Relaxed structures: P4/nmm BiOI(001) on I-4 Cu2ZnSnS4(100)

4 cells of BiOI(001) on 1 of Cu2ZnSnS4(100), with [110] along [010]; the film is strained by −4.5% and −4.7% in the plane and +7.6% along its normal. The learned potential PET-MAD placed the film on the substrate, for up to three pairs of terminations. DFT then relaxed up to 6 Å on each side of the interface, with the rest of the substrate held and the rest of the film rigid, and the same atoms of each slab alone.

The interface (16 Bi, 18 Cu, 16 I, 16 O, 36 S, 9 Sn and 9 Zn atoms), relaxed in r2SCAN+rVV10:
120
Lattice="5.3958 0 0 0 10.7689 0 0 0 57.6" pbc="T T F"
S 3.938 6.584 6.937
S 1.429 9.623 6.872
Sn 2.661 8.156 8.185
Zn 5.148 5.97 8.636
Cu 0.255 10.191 8.578
Cu 2.686 2.675 9.404
S 1.24 1.166 9.73
S 4.138 4.163 9.782
S 1.423 6.748 9.88
S 4.058 9.38 9.86
Cu 0.019 8.05 11.141
Sn 0.029 2.676 11.245
Cu 2.729 5.372 11.157
Zn 2.709 10.719 11.154
S 4.102 6.687 12.457
S 1.262 9.462 12.495
S 3.975 1.28 12.619
S 1.463 4.11 12.591
Cu 0 0 13.883
Cu 2.698 2.692 13.883
Zn 0 5.385 13.883
Sn 2.698 8.077 13.883
S 1.393 1.3 15.153
S 3.968 4.085 15.188
S 1.305 6.684 15.31
S 4.125 9.469 15.276
Zn 2.698 0 16.581
Sn 0 2.692 16.581
Cu 2.698 5.385 16.581
Cu 0 8.077 16.581
S 4.091 6.684 17.851
S 1.27 9.469 17.886
S 4.003 1.3 18.008
S 1.428 4.085 17.974
Cu 0 0 19.279
Cu 2.698 2.692 19.279
Zn 0 5.385 19.279
Sn 2.698 8.077 19.279
S 1.393 1.3 20.549
S 3.968 4.085 20.584
S 1.305 6.684 20.706
S 4.125 9.469 20.672
Zn 2.698 0 21.977
Sn 0 2.692 21.977
Cu 2.698 5.385 21.977
Cu 0 8.077 21.977
S 4.091 6.684 23.247
S 1.27 9.469 23.282
S 4.003 1.3 23.404
S 1.428 4.085 23.37
Cu 0 0 24.675
Cu 2.698 2.692 24.675
Zn 0 5.385 24.675
Sn 2.698 8.077 24.675
S 1.425 1.281 25.944
S 3.928 4.114 25.966
S 1.289 6.687 26.101
S 4.14 9.463 26.063
Sn 5.354 2.669 27.3
Cu 2.642 5.35 27.401
Cu 5.367 8.051 27.42
Zn 2.709 10.731 27.407
S 3.958 6.744 28.657
S 1.353 9.377 28.671
S 1.24 4.147 28.778
S 4.159 1.183 28.851
Cu 2.711 2.689 29.208
Zn 0.226 5.961 29.895
Cu 5.17 10.198 29.932
Sn 2.737 8.159 30.352
S 1.441 6.596 31.585
S 3.977 9.649 31.638
I 3.998 1.393 34.325
I 1.297 4.061 34.316
I 4.005 6.758 34.351
I 1.297 9.462 34.358
Bi 1.298 1.379 36.278
Bi 3.997 4.073 36.279
Bi 1.299 6.767 36.276
Bi 3.996 9.458 36.272
O 2.647 0.035 37.562
O 5.344 0.036 37.561
O 2.647 2.727 37.561
O 5.344 2.727 37.561
O 2.647 5.416 37.562
O 5.346 5.417 37.56
O 2.648 8.111 37.561
O 5.345 8.11 37.56
Bi 3.996 1.382 38.846
Bi 1.298 4.074 38.846
Bi 3.996 6.766 38.846
Bi 1.298 9.458 38.846
I 1.297 1.376 40.805
I 3.995 4.069 40.805
I 1.297 6.761 40.805
I 3.995 9.453 40.805
I 3.993 1.38 44.236
I 1.295 4.072 44.236
I 3.993 6.765 44.236
I 1.295 9.457 44.236
Bi 1.293 1.381 46.2
Bi 3.991 4.073 46.2
Bi 1.293 6.765 46.2
Bi 3.991 9.457 46.2
O 2.642 0.032 47.485
O 5.339 0.033 47.485
O 2.641 2.725 47.485
O 5.34 2.725 47.485
O 2.642 5.417 47.485
O 5.339 5.418 47.485
O 2.641 8.11 47.485
O 5.34 8.109 47.485
Bi 3.993 1.382 48.776
Bi 1.295 4.074 48.776
Bi 3.993 6.766 48.776
Bi 1.295 9.458 48.776
I 1.298 1.379 50.732
I 3.996 4.072 50.732
I 1.298 6.764 50.732
I 3.996 9.456 50.732

The strained slab of P4/nmm BiOI(001) alone (16 Bi, 16 I and 16 O atoms), relaxed in r2SCAN+rVV10:
48
Lattice="5.3958 0 0 0 10.7689 0 0 0 30.24" pbc="T T F"
I 3.996 1.379 6.913
I 1.297 4.072 6.914
I 3.993 6.766 6.913
I 1.298 9.456 6.915
Bi 1.296 1.383 8.866
Bi 3.993 4.075 8.865
Bi 1.296 6.767 8.866
Bi 3.994 9.46 8.867
O 2.643 0.035 10.157
O 5.341 0.034 10.155
O 2.643 2.726 10.155
O 5.34 2.727 10.156
O 2.643 5.418 10.157
O 5.341 5.419 10.154
O 2.643 8.111 10.155
O 5.341 8.11 10.156
Bi 3.992 1.383 11.441
Bi 1.294 4.076 11.441
Bi 3.992 6.768 11.441
Bi 1.294 9.46 11.441
I 1.294 1.378 13.4
I 3.992 4.071 13.4
I 1.294 6.763 13.4
I 3.992 9.455 13.4
I 3.989 1.382 16.832
I 1.291 4.074 16.832
I 3.989 6.766 16.832
I 1.291 9.459 16.832
Bi 1.289 1.382 18.795
Bi 3.987 4.075 18.795
Bi 1.289 6.767 18.795
Bi 3.987 9.459 18.795
O 2.639 0.034 20.081
O 5.335 0.035 20.08
O 2.638 2.727 20.08
O 5.336 2.727 20.081
O 2.639 5.419 20.081
O 5.335 5.42 20.08
O 2.638 8.112 20.08
O 5.336 8.111 20.081
Bi 3.989 1.384 21.372
Bi 1.292 4.076 21.372
Bi 3.989 6.768 21.372
Bi 1.292 9.46 21.372
I 1.295 1.381 23.327
I 3.993 4.074 23.327
I 1.295 6.766 23.327
I 3.993 9.458 23.327

The interface (16 Bi, 18 Cu, 16 I, 16 O, 36 S, 9 Sn and 9 Zn atoms), relaxed in r2SCAN+rVV10:
120
Lattice="5.3958 0 0 0 10.7689 0 0 0 57.6" pbc="T T F"
S 1.843 4.797 7.157
S 3.369 6.274 7.261
Sn 2.123 8.341 8.371
Zn 5.387 5.524 8.547
Cu 2.264 3.329 8.746
Cu 0.347 10.395 9.136
S 1.499 1.409 9.679
S 4.068 4.079 9.832
S 4.008 9.297 9.844
S 1.252 6.74 10.055
Cu 2.706 5.37 11.15
Zn 2.773 10.751 11.143
Sn 0.036 2.68 11.235
Cu 5.345 8.118 11.297
S 4.066 6.667 12.502
S 1.294 9.521 12.512
S 4.011 1.289 12.628
S 1.458 4.083 12.611
Cu 0 0 13.907
Cu 2.698 2.692 13.907
Zn 0 5.385 13.907
Sn 2.698 8.077 13.907
S 1.393 1.3 15.178
S 3.968 4.085 15.212
S 1.305 6.684 15.335
S 4.125 9.469 15.3
Zn 2.698 0 16.605
Sn 0 2.692 16.605
Cu 2.698 5.385 16.605
Cu 0 8.077 16.605
S 4.091 6.684 17.875
S 1.27 9.469 17.91
S 4.003 1.3 18.033
S 1.428 4.085 17.998
Cu 0 0 19.303
Cu 2.698 2.692 19.303
Zn 0 5.385 19.303
Sn 2.698 8.077 19.303
S 1.393 1.3 20.573
S 3.968 4.085 20.608
S 1.305 6.684 20.73
S 4.125 9.469 20.696
Zn 2.698 0 22.001
Sn 0 2.692 22.001
Cu 2.698 5.385 22.001
Cu 0 8.077 22.001
S 4.091 6.684 23.271
S 1.27 9.469 23.306
S 4.003 1.3 23.428
S 1.428 4.085 23.394
Cu 0 0 24.699
Cu 2.698 2.692 24.699
Zn 0 5.385 24.699
Sn 2.698 8.077 24.699
S 1.387 1.284 25.977
S 3.937 4.085 26.001
S 1.32 6.683 26.109
S 4.1 9.52 26.097
Cu 0.063 8.16 27.337
Sn 5.345 2.658 27.361
Cu 2.691 5.411 27.438
Zn 2.607 10.735 27.455
S 4.165 6.756 28.538
S 1.337 4.07 28.73
S 1.406 9.301 28.796
S 3.896 1.373 28.932
Cu 5.095 10.415 29.515
Cu 3.089 3.253 29.838
Zn 0.037 5.524 30.006
Sn 3.316 8.359 30.252
S 3.552 4.763 31.337
S 2.009 6.261 31.268
I 4.107 1.552 33.994
I 1.424 9.614 33.973
I 1.378 4.214 34.124
I 4.151 6.949 34.11
Bi 1.42 1.546 35.984
Bi 4.119 4.233 35.987
Bi 1.421 6.932 35.99
Bi 4.119 9.627 35.985
O 0.072 0.199 37.274
O 2.769 0.199 37.269
O 0.064 2.886 37.271
O 2.76 2.881 37.275
O 0.071 5.585 37.275
O 2.768 5.585 37.287
O 0.077 8.281 37.269
O 2.777 8.286 37.273
Bi 4.118 1.547 38.557
Bi 1.42 4.239 38.557
Bi 4.118 6.932 38.557
Bi 1.42 9.624 38.557
I 1.419 1.542 40.516
I 4.117 4.234 40.516
I 1.419 6.926 40.516
I 4.117 9.618 40.516
I 4.115 1.546 43.948
I 1.417 4.238 43.948
I 4.115 6.93 43.948
I 1.417 9.622 43.948
Bi 1.415 1.546 45.911
Bi 4.113 4.238 45.911
Bi 1.415 6.93 45.911
Bi 4.113 9.623 45.911
O 0.065 0.199 47.196
O 2.764 0.198 47.197
O 0.066 2.89 47.197
O 2.763 2.891 47.196
O 0.065 5.583 47.196
O 2.764 5.582 47.197
O 0.066 8.274 47.197
O 2.763 8.275 47.196
Bi 4.115 1.547 48.488
Bi 1.417 4.239 48.488
Bi 4.115 6.932 48.488
Bi 1.417 9.624 48.488
I 1.421 1.545 50.443
I 4.118 4.237 50.443
I 1.421 6.929 50.443
I 4.118 9.621 50.443
